Relaxed structures: I41/a SrZnF4(001) on I41/a CaWO4(001)

1 cell of SrZnF4(001) on 1 of CaWO4(001), with [100] along [100]; the film is strained by −3.8% and −3.8% in the plane and +3.9% along its normal. The learned potential PET-MAD placed the film on the substrate, for up to three pairs of terminations. DFT then relaxed up to 6 Å on each side of the interface, with the rest of the substrate held and the rest of the film rigid, and the same atoms of each slab alone.

The interface (7 Ca, 28 F, 28 O, 7 Sr, 7 W and 7 Zn atoms), relaxed in r2SCAN+rVV10:
84
Lattice="5.2217 0 0 0 5.2217 0 0 0 53.76" pbc="T T F"
O 4.329 1.166 6.953
O 0.888 4.069 6.952
W 5.217 0.004 7.937
Ca 2.607 2.612 7.961
O 1.287 0.911 8.839
O 3.929 4.314 8.837
O 3.968 1.751 9.751
O 1.252 3.473 9.753
Ca 2.609 0.001 10.692
W 5.221 2.611 10.7
O 0.816 1.363 11.679
O 4.404 3.86 11.679
O 3.429 1.351 12.564
O 1.793 3.87 12.564
Ca 0 0 13.542
W 2.611 2.611 13.542
O 1.351 1.793 14.52
O 3.87 3.429 14.52
O 3.87 0.818 15.379
O 1.351 4.404 15.379
W 2.611 0 16.357
Ca 0 2.611 16.357
O 1.793 1.26 17.335
O 3.429 3.962 17.335
O 4.404 1.26 18.193
O 0.818 3.962 18.193
W 0 0 19.171
Ca 2.611 2.611 19.171
O 1.26 0.818 20.149
O 3.962 4.404 20.149
O 3.973 1.793 21.023
O 1.245 3.429 21.023
W 5.22 2.61 22.008
Ca 2.61 5.221 21.992
O 0.842 1.358 22.974
O 4.374 3.857 22.982
O 3.471 1.343 23.827
O 1.746 3.877 23.822
W 2.604 2.608 24.762
Ca 5.216 5.217 24.809
O 1.41 1.763 25.768
O 3.775 3.454 25.801
F 4.038 0.8 26.65
F 1.181 4.407 26.656
Zn 2.622 5.183 27.63
Sr 5.221 2.6 27.756
F 1.883 1.374 28.69
F 3.499 3.965 28.812
F 0.899 3.938 29.649
F 4.477 1.386 29.753
Sr 2.607 2.586 30.713
Zn 5.218 5.183 30.771
F 1.351 0.828 31.797
F 3.911 4.297 31.815
F 3.925 1.684 32.654
F 1.299 3.453 32.655
Zn 0.003 2.567 33.734
Sr 2.614 5.18 33.729
F 0.893 1.272 34.812
F 4.34 3.871 34.806
F 3.504 1.275 35.649
F 1.73 3.871 35.655
Zn 2.613 2.568 36.727
Sr 0.001 5.179 36.732
F 1.313 1.685 37.804
F 3.911 3.452 37.806
F 3.91 0.842 38.655
F 1.314 4.295 38.655
Sr 0.003 2.569 39.729
Zn 2.613 5.178 39.735
F 1.729 1.26 40.806
F 3.504 3.883 40.812
F 4.358 1.291 41.673
F 0.879 3.862 41.661
Sr 2.608 2.565 42.749
Zn 5.219 5.175 42.715
F 1.319 0.807 43.783
F 3.879 4.341 43.776
F 3.883 1.702 44.722
F 1.312 3.449 44.705
Sr 2.602 5.178 45.736
Zn 5.217 2.571 45.792
F 1 1.328 46.777
F 4.226 3.83 46.773

The strained slab of I41/a SrZnF4(001) alone (28 F, 7 Sr and 7 Zn atoms), relaxed in r2SCAN+rVV10:
42
Lattice="5.2217 0 0 0 5.2217 0 0 0 33.6" pbc="T T F"
F 1.922 3.954 6.797
F 4.364 0.674 7.039
Sr 0.052 2.797 7.766
Zn 2.759 0.004 7.891
F 1.996 1.601 8.572
F 3.804 4.176 9.169
F 1.166 4.184 9.535
F 4.64 1.617 9.839
Zn 5.183 5.194 10.687
Sr 2.612 2.619 10.78
F 1.384 0.774 11.747
F 3.991 4.306 11.875
F 3.923 1.681 12.68
F 1.297 3.45 12.68
Zn 0.001 2.564 13.76
Sr 2.612 5.177 13.755
F 0.891 1.269 14.837
F 4.338 3.868 14.831
F 3.502 1.272 15.674
F 1.728 3.868 15.681
Zn 2.611 2.565 16.753
Sr 5.221 5.176 16.758
F 1.311 1.682 17.83
F 3.909 3.449 17.832
F 3.908 0.84 18.68
F 1.312 4.292 18.68
Sr 0.001 2.566 19.755
Zn 2.611 5.175 19.76
F 1.727 1.257 20.832
F 3.502 3.88 20.837
F 4.356 1.288 21.698
F 0.877 3.859 21.686
Zn 5.217 5.172 22.74
Sr 2.606 2.562 22.774
F 1.317 0.804 23.809
F 3.877 4.338 23.801
F 3.881 1.699 24.747
F 1.31 3.446 24.73
Zn 5.215 2.568 25.818
Sr 2.6 5.175 25.761
F 0.998 1.325 26.803
F 4.224 3.827 26.798
